Relaxed surfaces of Sr2CaO3 (Fddd)

Miller indices refer to the conventional cell with roughly a = 7.2 Å, b = 10.2 Å, c = 21.6 Å. A slab's termination, or an adsorbate's site, needn't be the most stable one. Unless it was free, the lattice is the bulk crystal's, which may come from another functional.

A (010) slab (12 Ca, 36 O and 24 Sr atoms), relaxed in r2SCAN:
72
Lattice="7.1341 0 0 -3.567 10.6935 0 0 0 28.1214" pbc="T T F"
Sr 2.68 0.885 7.724
Sr 2.67 4.462 7.724
O 0.802 2.669 7.834
O 4.549 2.678 7.834
O 4.505 6.183 7.806
Sr -0.873 7.975 7.75
Sr 2.656 8.065 7.75
O -2.721 9.857 7.806
Ca 6.228 0.928 7.899
Ca -0.878 4.418 7.899
O 0.852 6.176 7.893
O 0.931 9.864 7.893
O 6.202 0.848 10.238
O -0.852 4.499 10.238
O -0.81 8.017 10.234
O 2.594 8.023 10.234
O 2.713 0.841 10.298
Sr 0.915 2.689 10.301
Sr 4.436 2.658 10.301
O 2.637 4.506 10.298
Ca 0.903 6.24 10.262
Sr 4.449 6.228 10.275
Sr -2.665 9.812 10.275
Ca 0.88 9.8 10.262
O 0.933 6.186 12.743
O 0.85 9.854 12.743
Ca 2.675 0.893 12.815
Sr 6.24 0.878 12.801
O 0.976 2.674 12.822
O 4.374 2.673 12.822
Sr -0.89 4.468 12.801
Ca 2.676 4.454 12.815
Sr -0.89 8.039 12.785
Sr 2.673 8.001 12.785
O 4.418 6.184 12.867
O -2.635 9.856 12.867
O 2.635 0.837 15.254
Sr 0.89 2.654 15.337
Sr 4.461 2.693 15.337
O 2.716 4.51 15.254
Sr 0.89 6.225 15.32
Ca 4.458 6.24 15.306
O -0.976 8.019 15.3
O 2.76 8.021 15.3
Ca -2.675 9.801 15.306
Sr 0.894 9.815 15.32
O 6.284 0.839 15.379
O -0.933 4.508 15.379
Sr 2.665 0.882 17.846
Sr 2.685 4.465 17.846
O 4.497 6.188 17.823
Sr -0.915 8.004 17.82
Sr 2.698 8.036 17.82
O -2.713 9.853 17.823
Ca 6.254 0.893 17.859
O 0.81 2.677 17.888
O 4.54 2.67 17.888
Ca -0.903 4.453 17.859
O 0.852 6.195 17.884
O 0.932 9.845 17.884
O 6.203 0.829 20.229
O -0.852 4.518 20.229
Ca 0.878 6.275 20.223
Ca 0.906 9.765 20.223
O 2.721 0.837 20.315
O 2.629 4.51 20.315
O -0.802 8.024 20.288
O 2.585 8.016 20.288
Sr 4.478 2.628 20.371
Sr 0.873 2.718 20.371
Sr 4.464 6.232 20.397
Sr -2.68 9.808 20.397

A (103) slab (20 Ca, 60 O and 40 Sr atoms), relaxed in r2SCAN:
120
Lattice="10.0848 0 0 0 15.1283 0 0 0 25.6153" pbc="T T F"
Sr 1.294 1.221 7.74
Sr 8.809 3.767 7.72
Sr 3.748 8.785 7.74
Sr 6.319 11.331 7.72
O 3.841 1.181 7.832
O 8.764 1.243 7.801
O 1.252 3.83 7.814
Sr 3.794 3.799 7.754
Sr 6.321 6.306 7.762
O 8.89 6.369 7.848
O 1.202 8.745 7.832
O 6.363 8.807 7.801
Sr 1.248 11.363 7.754
O 3.79 11.394 7.814
O 6.238 13.933 7.848
Sr 8.806 13.87 7.762
Ca 6.267 1.247 7.905
O 6.306 3.704 7.9
Ca 1.244 6.314 7.902
O 3.715 6.312 7.899
Ca 8.86 8.811 7.905
O 8.821 11.268 7.9
O 1.328 13.877 7.899
Ca 3.799 13.878 7.902
O 6.249 6.232 10.236
O 1.311 6.291 10.241
O 8.878 13.796 10.236
O 3.731 13.855 10.241
O 1.265 1.193 10.295
Sr 3.769 1.255 10.298
O 6.295 1.299 10.251
Sr 8.834 1.273 10.293
Sr 1.257 3.773 10.286
O 3.84 3.84 10.262
Ca 6.304 3.777 10.268
O 8.763 3.787 10.311
Ca 3.792 6.296 10.271
Sr 8.812 6.273 10.297
Sr 1.274 8.819 10.298
O 3.778 8.757 10.295
Sr 6.293 8.837 10.293
O 8.832 8.863 10.251
Sr 3.785 11.338 10.286
Ca 8.823 11.341 10.268
O 1.202 11.404 10.262
O 6.364 11.351 10.311
Sr 6.315 13.837 10.297
Ca 1.25 13.86 10.271
O 6.367 3.761 12.732
O 3.784 6.357 12.74
O 8.76 11.325 12.732
O 1.259 13.921 12.74
Ca 1.257 1.252 12.81
Sr 6.306 1.258 12.827
O 8.888 1.324 12.819
O 1.197 3.7 12.796
Sr 3.779 3.767 12.788
Ca 8.828 3.772 12.805
Sr 1.26 6.307 12.829
Sr 6.303 6.282 12.786
Ca 3.785 8.817 12.81
Sr 8.822 8.822 12.827
O 6.239 8.888 12.819
Sr 1.263 11.331 12.788
O 3.846 11.265 12.796
Ca 6.3 11.336 12.805
Sr 8.824 13.846 12.786
Sr 3.782 13.871 12.829
O 3.718 1.264 12.884
O 8.826 6.232 12.875
O 1.324 8.828 12.884
O 6.301 13.796 12.875
O 1.321 1.238 15.304
Ca 3.781 1.248 15.348
Sr 8.828 1.251 15.329
Sr 1.251 3.752 15.323
Sr 6.316 3.77 15.317
O 8.82 3.832 15.32
Sr 3.769 6.316 15.318
Ca 8.834 6.292 15.344
Ca 1.262 8.812 15.348
O 3.721 8.802 15.304
Sr 6.3 8.815 15.329
Sr 3.792 11.316 15.323
Sr 8.811 11.334 15.317
O 6.307 11.396 15.32
Sr 1.273 13.88 15.318
Ca 6.293 13.857 15.344
O 6.245 1.185 15.354
O 3.79 3.726 15.364
O 6.354 6.298 15.374
O 1.207 6.357 15.379
O 8.882 8.749 15.354
O 1.253 11.29 15.364
O 3.836 13.921 15.379
O 8.774 13.862 15.374
O 3.779 1.321 17.715
Ca 3.818 3.777 17.711
Ca 6.286 6.275 17.713
O 8.757 6.276 17.716
O 1.264 8.885 17.715
Ca 1.225 11.342 17.711
O 6.37 13.841 17.716
Ca 8.841 13.839 17.713
O 8.833 1.195 17.801
O 1.321 3.781 17.815
O 6.244 3.844 17.784
O 3.847 6.22 17.767
O 6.294 8.759 17.801
O 3.722 11.346 17.815
O 8.883 11.408 17.784
O 1.195 13.784 17.767
Sr 6.29 1.226 17.861
Sr 1.276 1.258 17.895
Sr 8.791 3.804 17.876
Sr 1.279 6.283 17.853
Sr 3.766 8.822 17.895
Sr 8.837 8.79 17.861
Sr 6.336 11.368 17.876
Sr 3.764 13.847 17.853

A (102) slab (16 Ca, 48 O and 32 Sr atoms), relaxed in r2SCAN with the first 39 atoms held:
96
Lattice="10.0848 0 0 5.0424 12.8548 0 0 0 26.9016" pbc="T T F"
O 6.245 12.045 11.229
Sr 8.824 12.1 11.22
Ca 13.867 12.115 11.23
Ca 6.303 9.635 11.72
O 3.84 9.705 11.721
Sr 11.345 9.651 11.73
O 8.767 9.663 11.783
Sr 3.782 7.147 12.204
O 6.303 7.21 12.151
Sr 8.824 7.186 12.229
O 11.345 7.123 12.282
O 3.724 4.67 12.65
O 8.882 4.628 12.712
Sr 6.303 4.682 12.703
Ca 11.345 4.698 12.713
Sr 3.782 2.234 13.213
Ca 8.824 2.218 13.203
O 1.203 2.288 13.204
O 6.361 2.246 13.267
O 13.867 12.648 13.635
Sr 6.303 12.585 13.687
Sr 11.345 12.623 13.713
O 8.824 12.56 13.766
O 6.361 10.108 14.133
Ca 8.824 10.135 14.197
O 11.288 10.066 14.196
Sr 13.867 10.12 14.187
Sr 6.303 7.671 14.697
O 8.882 7.725 14.688
Ca 11.345 7.656 14.687
O 3.724 7.683 14.751
O 11.345 5.231 15.118
O 6.303 5.143 15.249
Sr 3.782 5.206 15.197
Sr 8.824 5.168 15.171
O 8.767 2.691 15.617
O 3.84 2.649 15.68
Sr 1.261 2.703 15.67
Ca 6.303 2.718 15.681
Sr 11.406 3.428 7.7
Sr 6.249 3.467 7.719
O 8.824 3.422 7.797
O 3.789 3.365 7.925
O 1.333 1.148 8.315
O 6.241 1.12 8.343
Sr 8.798 1.095 8.262
Ca 3.814 1.15 8.431
Sr 6.309 11.584 8.79
O 8.892 11.644 8.823
Ca 11.341 11.625 8.895
O 13.797 11.587 8.913
Sr 8.812 9.149 9.207
Sr 3.794 9.161 9.242
O 11.337 9.217 9.29
O 6.307 9.108 9.406
O 3.84 6.688 9.808
Sr 11.364 6.733 9.767
O 8.765 6.764 9.807
Ca 6.286 6.784 9.88
Ca 3.791 4.272 10.071
O 6.241 4.327 10.06
Sr 8.82 4.285 10.07
O 11.412 4.261 10.073
O 3.794 1.732 10.711
Sr 6.326 1.748 10.753
O 8.82 1.653 10.779
Sr 1.243 1.767 10.756
O 11.401 12.107 11.172
Sr 8.805 0.26 16.129
Ca 3.797 0.249 16.162
O 1.316 0.255 16.203
O 6.246 0.336 16.188
Sr 11.354 10.527 16.842
Sr 6.299 10.557 16.84
O 8.819 10.636 16.849
O 13.88 10.531 16.891
O 11.418 8.034 16.992
Ca 3.787 8.045 17.059
O 6.236 7.99 17.089
Sr 8.821 8.076 17.135
Ca 6.279 5.661 17.534
O 3.834 5.739 17.591
O 8.773 5.682 17.615
Sr 11.369 5.705 17.671
O 6.304 3.323 17.979
O 1.261 3.206 18.092
Sr 3.797 3.243 18.142
Sr 8.809 3.266 18.17
Ca 1.252 0.816 18.478
O 3.721 0.782 18.497
O 8.886 0.785 18.539
Sr 6.307 0.858 18.613
O 11.464 11.413 19.118
O 6.227 11.505 19.086
Ca 13.902 11.46 19.056
Sr 8.774 11.413 19.2
